Relaxed structures: P4/mmm MnPt(001) on I4/mmm Hf3Te2(001)

4 cells of MnPt(001) on 5 of Hf3Te2(001), with [1-10] along [2-10]; the film is strained by +3.0% and +3.0% in the plane and −3.3% along its normal. The learned potential PET-MAD placed the film on the substrate, for up to three pairs of terminations. DFT then relaxed up to 6 Å on each side of the interface, with the rest of the substrate held and the rest of the film rigid, and the same atoms of each slab alone.

The interface (30 Hf, 32 Mn, 32 Pt and 20 Te atoms), relaxed in r2SCAN+rVV10:
114
Lattice="3.6801 7.3601 0 -7.3601 3.6801 0 0 0 43.2" pbc="T T F"
Te -1.835 1.838 6.774
Te -5.515 5.519 6.774
Te -1.835 5.519 6.774
Te 1.845 5.519 6.774
Te -1.835 9.198 6.774
Hf -7.358 3.678 8.095
Hf -3.678 3.678 8.095
Hf 0.002 3.678 8.095
Hf -3.678 7.358 8.095
Hf 0.002 7.358 8.095
Hf -1.838 1.838 9.779
Hf -5.518 5.518 9.779
Hf -1.838 5.518 9.779
Hf 1.842 5.518 9.779
Hf -1.838 9.198 9.779
Hf 0 0 11.479
Hf -3.68 3.68 11.479
Hf 0 3.68 11.479
Hf -3.68 7.36 11.479
Hf 0 7.36 11.479
Te -1.84 1.84 12.794
Te -5.52 5.52 12.794
Te -1.84 5.52 12.794
Te 1.84 5.52 12.794
Te -1.84 9.2 12.794
Te 0 0 15.877
Te -3.68 3.68 15.877
Te 0 3.68 15.877
Te -3.68 7.36 15.877
Te 0 7.36 15.877
Hf -1.84 1.84 17.192
Hf -5.52 5.52 17.192
Hf -1.84 5.52 17.192
Hf 1.84 5.52 17.192
Hf -1.84 9.2 17.192
Hf -3.689 3.68 18.882
Hf 0 3.68 18.918
Hf -3.671 7.36 18.882
Hf 0 7.369 18.882
Hf -3.68 11.031 18.882
Hf -1.84 9.2 20.543
Hf -1.839 1.842 20.567
Hf -5.522 5.521 20.567
Hf -1.838 5.519 20.567
Hf 1.839 5.518 20.567
Te -0.013 0.015 21.889
Te -3.665 3.693 21.889
Te -3.695 7.347 21.889
Te 0.013 7.345 21.889
Te 0 3.68 21.991
Mn -0.933 1.819 24.298
Mn -1.863 4.611 24.298
Mn 0.928 5.541 24.298
Mn -5.501 6.429 24.298
Mn -4.653 3.687 24.414
Mn -2.712 7.353 24.415
Mn 0.004 8.331 24.415
Mn -3.689 10.069 24.415
Pt -2.735 2.778 26.043
Pt -0.003 3.68 26.017
Pt -6.46 4.628 26.043
Pt -0.905 6.412 26.044
Pt -4.63 8.262 26.044
Pt -3.683 5.52 26.05
Pt 1.838 7.36 26.05
Pt -1.843 9.2 26.073
Mn -0.922 1.848 27.85
Mn -4.6 3.683 27.849
Mn -1.835 4.6 27.85
Mn 0.917 5.512 27.85
Mn -5.53 6.44 27.85
Mn -2.765 7.358 27.849
Mn 0 8.278 27.849
Mn -3.685 10.123 27.849
Pt -2.763 2.76 29.608
Pt -0.003 3.68 29.608
Pt -6.443 4.6 29.608
Pt -3.683 5.52 29.608
Pt -0.922 6.44 29.608
Pt 1.838 7.36 29.608
Pt -4.603 8.28 29.608
Pt -1.842 9.2 29.608
Mn -0.922 1.84 31.373
Mn -4.603 3.68 31.373
Mn -1.843 4.6 31.373
Mn 0.917 5.52 31.373
Mn -5.523 6.44 31.373
Mn -2.763 7.36 31.373
Mn -0.003 8.28 31.373
Mn -3.683 10.12 31.373
Pt -2.763 2.76 33.138
Pt -0.003 3.68 33.138
Pt -6.443 4.6 33.138
Pt -3.683 5.52 33.138
Pt -0.922 6.44 33.138
Pt 1.838 7.36 33.138
Pt -4.603 8.28 33.138
Pt -1.842 9.2 33.138
Mn -0.922 1.84 34.903
Mn -4.603 3.68 34.903
Mn -1.843 4.6 34.903
Mn 0.917 5.52 34.903
Mn -5.523 6.44 34.903
Mn -2.763 7.36 34.903
Mn -0.003 8.28 34.903
Mn -3.683 10.12 34.903
Pt -2.763 2.76 36.668
Pt -0.003 3.68 36.668
Pt -6.443 4.6 36.668
Pt -3.683 5.52 36.668
Pt -0.922 6.44 36.668
Pt 1.838 7.36 36.668
Pt -4.603 8.28 36.668
Pt -1.842 9.2 36.668

The strained slab of P4/mmm MnPt(001) alone (32 Mn and 32 Pt atoms), relaxed in r2SCAN+rVV10:
64
Lattice="3.6801 7.3601 0 -7.3601 3.6801 0 0 0 25.6" pbc="T T F"
Mn -0.924 1.84 6.621
Mn -4.604 3.68 6.621
Mn -1.844 4.6 6.621
Mn 0.916 5.52 6.621
Mn -5.524 6.44 6.621
Mn -2.764 7.36 6.621
Mn -0.004 8.28 6.621
Mn -3.684 10.12 6.621
Pt -2.764 2.76 8.341
Pt -0.004 3.68 8.341
Pt -6.444 4.6 8.341
Pt -3.684 5.52 8.341
Pt -0.924 6.44 8.341
Pt 1.836 7.36 8.341
Pt -4.604 8.28 8.341
Pt -1.844 9.2 8.341
Mn -0.924 1.84 10.154
Mn -4.604 3.68 10.154
Mn -1.844 4.6 10.154
Mn 0.916 5.52 10.154
Mn -5.524 6.44 10.154
Mn -2.764 7.36 10.154
Mn -0.004 8.28 10.154
Mn -3.684 10.12 10.154
Pt -2.764 2.76 11.918
Pt -0.004 3.68 11.918
Pt -6.444 4.6 11.918
Pt -3.684 5.52 11.918
Pt -0.924 6.44 11.918
Pt 1.836 7.36 11.918
Pt -4.604 8.28 11.918
Pt -1.844 9.2 11.918
Mn -0.924 1.84 13.682
Mn -4.604 3.68 13.682
Mn -1.844 4.6 13.682
Mn 0.916 5.52 13.682
Mn -5.524 6.44 13.682
Mn -2.764 7.36 13.682
Mn -0.004 8.28 13.682
Mn -3.684 10.12 13.682
Pt -2.764 2.76 15.447
Pt -0.004 3.68 15.447
Pt -6.444 4.6 15.447
Pt -3.684 5.52 15.447
Pt -0.924 6.44 15.447
Pt 1.836 7.36 15.447
Pt -4.604 8.28 15.447
Pt -1.844 9.2 15.447
Mn -0.924 1.84 17.212
Mn -4.604 3.68 17.212
Mn -1.844 4.6 17.212
Mn 0.916 5.52 17.212
Mn -5.524 6.44 17.212
Mn -2.764 7.36 17.212
Mn -0.004 8.28 17.212
Mn -3.684 10.12 17.212
Pt -2.764 2.76 18.977
Pt -0.004 3.68 18.977
Pt -6.444 4.6 18.977
Pt -3.684 5.52 18.977
Pt -0.924 6.44 18.977
Pt 1.836 7.36 18.977
Pt -4.604 8.28 18.977
Pt -1.844 9.2 18.977

The interface (30 Hf, 32 Mn, 32 Pt and 20 Te atoms), relaxed in r2SCAN+rVV10:
114
Lattice="3.6801 7.3601 0 -7.3601 3.6801 0 0 0 43.2" pbc="T T F"
Te -1.835 1.838 6.644
Te -5.515 5.519 6.644
Te -1.835 5.519 6.644
Te 1.845 5.519 6.644
Te -1.835 9.198 6.644
Hf -7.358 3.678 7.966
Hf -3.678 3.678 7.966
Hf 0.002 3.678 7.966
Hf -3.678 7.358 7.966
Hf 0.002 7.358 7.966
Hf -1.838 1.838 9.649
Hf -5.518 5.518 9.649
Hf -1.838 5.518 9.649
Hf 1.842 5.518 9.649
Hf -1.838 9.198 9.649
Hf 0 0 11.35
Hf -3.68 3.68 11.35
Hf 0 3.68 11.35
Hf -3.68 7.36 11.35
Hf 0 7.36 11.35
Te -1.84 1.84 12.664
Te -5.52 5.52 12.664
Te -1.84 5.52 12.664
Te 1.84 5.52 12.664
Te -1.84 9.2 12.664
Te 0 0 15.747
Te -3.68 3.68 15.747
Te 0 3.68 15.747
Te -3.68 7.36 15.747
Te 0 7.36 15.747
Hf -1.84 1.84 17.062
Hf -5.52 5.52 17.062
Hf -1.84 5.52 17.062
Hf 1.84 5.52 17.062
Hf -1.84 9.2 17.062
Hf -3.678 3.669 18.746
Hf 0 3.69 18.744
Hf -7.349 3.674 18.779
Hf -3.69 7.369 18.774
Hf 0 7.361 18.766
Hf -1.833 1.826 20.488
Hf -5.519 5.522 20.501
Hf -1.845 5.538 20.483
Hf 1.838 5.535 20.525
Hf -1.837 9.188 20.529
Te -3.678 3.676 21.735
Te 0 3.684 21.73
Te -7.326 3.673 21.846
Te -3.712 7.375 21.83
Te 0.004 7.364 21.813
Pt 0.549 1.418 24.163
Pt 2.358 5.093 24.164
Pt -4.062 5.981 24.173
Pt -1.318 6.898 24.188
Pt 1.474 7.86 24.164
Pt -2.202 9.664 24.165
Pt -3.12 3.231 24.279
Pt -0.396 4.172 24.29
Mn 3.306 6.915 25.829
Mn -3.149 7.848 25.834
Mn -1.288 2.288 25.886
Mn 1.481 3.231 25.852
Mn -4.999 4.164 25.851
Mn -2.235 5.105 25.895
Mn 0.557 6.022 25.857
Mn -0.389 8.742 25.853
Pt 0.545 1.393 27.682
Pt -3.147 3.236 27.673
Pt -0.372 4.162 27.671
Pt 2.385 5.081 27.674
Pt -4.065 6.005 27.684
Pt -1.301 6.926 27.683
Pt 1.463 7.835 27.685
Pt -2.223 9.679 27.673
Mn -1.299 2.32 29.428
Mn 1.461 3.24 29.428
Mn -4.979 4.16 29.428
Mn -2.219 5.08 29.428
Mn 0.541 6 29.428
Mn 3.301 6.92 29.428
Mn -3.139 7.84 29.428
Mn -0.379 8.76 29.428
Pt 0.541 1.4 31.192
Pt -3.139 3.24 31.192
Pt -0.379 4.16 31.192
Pt 2.381 5.08 31.192
Pt -4.059 6 31.192
Pt -1.299 6.92 31.192
Pt 1.461 7.84 31.192
Pt -2.219 9.68 31.192
Mn -1.299 2.32 32.957
Mn 1.461 3.24 32.957
Mn -4.979 4.16 32.957
Mn -2.219 5.08 32.957
Mn 0.541 6 32.957
Mn 3.301 6.92 32.957
Mn -3.139 7.84 32.957
Mn -0.379 8.76 32.957
Pt 0.541 1.4 34.722
Pt -3.139 3.24 34.722
Pt -0.379 4.16 34.722
Pt 2.381 5.08 34.722
Pt -4.059 6 34.722
Pt -1.299 6.92 34.722
Pt 1.461 7.84 34.722
Pt -2.219 9.68 34.722
Mn -1.299 2.32 36.487
Mn 1.461 3.24 36.487
Mn -4.979 4.16 36.487
Mn -2.219 5.08 36.487
Mn 0.541 6 36.487
Mn 3.301 6.92 36.487
Mn -3.139 7.84 36.487
Mn -0.379 8.76 36.487

The strained slab of P4/mmm MnPt(001) alone (32 Mn and 32 Pt atoms), relaxed in r2SCAN+rVV10:
64
Lattice="3.6801 7.3601 0 -7.3601 3.6801 0 0 0 25.6" pbc="T T F"
Pt 0.544 1.405 6.728
Pt -3.136 3.245 6.728
Pt -0.376 4.165 6.728
Pt 2.384 5.085 6.728
Pt -4.056 6.005 6.728
Pt -1.296 6.925 6.728
Pt 1.464 7.845 6.728
Pt -2.216 9.685 6.728
Mn -1.296 2.325 8.32
Mn 1.464 3.245 8.32
Mn -4.976 4.165 8.32
Mn -2.216 5.085 8.32
Mn 0.544 6.005 8.32
Mn 3.304 6.926 8.32
Mn -3.136 7.846 8.32
Mn -0.376 8.765 8.32
Pt 0.544 1.405 10.177
Pt -3.136 3.245 10.177
Pt -0.376 4.165 10.177
Pt 2.384 5.085 10.177
Pt -4.056 6.005 10.177
Pt -1.296 6.925 10.177
Pt 1.464 7.845 10.177
Pt -2.216 9.685 10.177
Mn -1.296 2.325 11.918
Mn 1.464 3.245 11.918
Mn -4.976 4.165 11.918
Mn -2.216 5.085 11.918
Mn 0.544 6.005 11.918
Mn 3.304 6.925 11.918
Mn -3.136 7.846 11.918
Mn -0.376 8.765 11.918
Pt 0.544 1.405 13.682
Pt -3.136 3.245 13.682
Pt -0.376 4.165 13.682
Pt 2.384 5.085 13.682
Pt -4.056 6.005 13.682
Pt -1.296 6.926 13.682
Pt 1.464 7.845 13.682
Pt -2.216 9.685 13.682
Mn -1.296 2.325 15.447
Mn 1.464 3.245 15.447
Mn -4.976 4.165 15.447
Mn -2.216 5.085 15.447
Mn 0.544 6.005 15.447
Mn 3.304 6.925 15.447
Mn -3.136 7.846 15.447
Mn -0.376 8.765 15.447
Pt 0.544 1.405 17.212
Pt -3.136 3.245 17.212
Pt -0.376 4.165 17.212
Pt 2.384 5.085 17.212
Pt -4.056 6.005 17.212
Pt -1.296 6.926 17.212
Pt 1.464 7.845 17.212
Pt -2.216 9.685 17.212
Mn -1.296 2.325 18.977
Mn 1.464 3.245 18.977
Mn -4.976 4.165 18.977
Mn -2.216 5.085 18.977
Mn 0.544 6.005 18.977
Mn 3.304 6.925 18.977
Mn -3.136 7.846 18.977
Mn -0.376 8.765 18.977
